Relaxed surfaces of In2GeS (I-42d)

Miller indices refer to the conventional cell with roughly a = 6.1 Å, c = 12.5 Å. A slab's termination, or an adsorbate's site, needn't be the most stable one. Unless it was free, the lattice is the bulk crystal's, which may come from another functional.

A (110) slab with H added as an adsorbate (Ge4HIn8S4, net moment 1 μB), relaxed in r2SCAN with the first 8 atoms held:
17
Lattice="7.4817 0 0 -2.6552 6.9948 0 0 0 20.7828" pbc="T T F"
Ge 2.609 3.442 5.414
S 7.311 0.093 5.979
In 2.422 5.865 6.411
In 0.338 2.543 6.463
In 3.573 2.67 7.81
In -1.529 6.229 8.043
Ge 3.581 0.074 8.124
S 6.072 3.571 8.093
S 2.303 3.553 10.115
Ge 7.295 0.04 10.162
In -0.173 2.639 10.308
In 2.175 6.209 10.255
In -1.259 6.066 11.941
In 3.446 2.604 12.364
Ge 5.954 3.548 12.387
S 1.009 6.979 12.407
H -0.729 2.978 13.577

A (110) slab with H added as an adsorbate (Ge4HIn8S4, net moment 1 μB), relaxed in r2SCAN with the first 8 atoms held:
17
Lattice="7.4817 0 0 -2.6552 6.9948 0 0 0 20.7828" pbc="T T F"
Ge 2.609 3.442 5.414
S 7.311 0.093 5.979
In 2.422 5.865 6.411
In 0.338 2.543 6.463
In 3.573 2.67 7.81
In -1.529 6.229 8.043
Ge 3.581 0.074 8.124
S 6.072 3.571 8.093
S 2.27 3.559 10.119
Ge 7.296 0.049 10.168
In 2.179 6.215 10.255
In -0.209 2.672 10.368
In -1.243 6.063 11.951
In 3.443 2.609 12.304
S 3.661 0.017 12.389
Ge 5.911 3.551 12.463
H 2.161 2.879 13.445

A (110) slab with H added as an adsorbate (Ge4HIn8S4, net moment 1 μB), relaxed in r2SCAN with the first 8 atoms held:
17
Lattice="7.4817 0 0 -2.6552 6.9948 0 0 0 20.7828" pbc="T T F"
Ge 2.609 3.442 5.414
S 7.311 0.093 5.979
In 2.422 5.865 6.411
In 0.338 2.543 6.463
In 3.573 2.67 7.81
In -1.529 6.229 8.043
Ge 3.581 0.074 8.124
S 6.072 3.571 8.093
S 2.332 3.517 10.122
In 2.31 6.113 10.095
Ge 7.363 0.082 10.2
In -0.225 2.708 10.47
In -1.466 5.683 11.924
S 3.483 0.098 12.115
In 3.635 2.964 12.477
Ge -1.121 3.332 12.935
H 1.427 6.625 13.226

A (110) slab with H added as an adsorbate (Ge4HIn8S4, net moment 1 μB), relaxed in r2SCAN with the first 8 atoms held:
17
Lattice="7.4817 0 0 -2.6552 6.9948 0 0 0 20.7828" pbc="T T F"
Ge 2.609 3.442 5.414
S 7.311 0.093 5.979
In 2.422 5.865 6.411
In 0.338 2.543 6.463
In 3.573 2.67 7.81
In -1.529 6.229 8.043
Ge 3.581 0.074 8.124
S 6.072 3.571 8.093
In 2.306 6.099 10.096
Ge 7.353 0.077 10.201
S 2.343 3.519 10.152
In -0.212 2.711 10.47
H 2.909 0.84 11.055
In -1.438 5.714 11.929
S 3.461 0.183 12.094
In 3.692 3.063 12.592
Ge -1.035 3.377 12.955

A (110) slab with CH3 added as an adsorbate (CGe4H3In8S4, net moment 1 μB), relaxed in r2SCAN with the first 8 atoms held:
20
Lattice="7.4817 0 0 -2.6552 6.9948 0 0 0 20.7828" pbc="T T F"
Ge 2.609 3.442 5.414
S 7.311 0.093 5.979
In 2.422 5.865 6.411
In 0.338 2.543 6.463
In 3.573 2.67 7.81
In -1.529 6.229 8.043
Ge 3.581 0.074 8.124
S 6.072 3.571 8.093
S 2.3 3.554 10.104
Ge 7.303 0.037 10.171
In -0.183 2.645 10.307
In 2.18 6.211 10.251
In -1.261 6.043 11.953
In 3.455 2.611 12.336
Ge 5.981 3.52 12.445
S 1.01 6.976 12.402
H -0.581 1.642 13.926
C -0.559 2.729 14
H 0.475 3.071 14.023
H -1.057 3.032 14.92

A (110) slab with CH3 added as an adsorbate (CGe4H3In8S4, net moment 1 μB), relaxed in r2SCAN with the first 8 atoms held:
20
Lattice="7.4817 0 0 -2.6552 6.9948 0 0 0 20.7828" pbc="T T F"
Ge 2.609 3.442 5.414
S 7.311 0.093 5.979
In 2.422 5.865 6.411
In 0.338 2.543 6.463
In 3.573 2.67 7.81
In -1.529 6.229 8.043
Ge 3.581 0.074 8.124
S 6.072 3.571 8.093
S 2.273 3.556 10.133
Ge 7.3 0.053 10.164
In 2.185 6.206 10.253
In -0.204 2.675 10.359
In -1.24 6.06 11.945
In 3.44 2.601 12.335
S 3.672 0.002 12.39
Ge 5.912 3.554 12.45
H 1.09 2.262 13.717
H 1.584 3.964 13.815
C 1.935 2.934 13.864
H 2.374 2.743 14.843
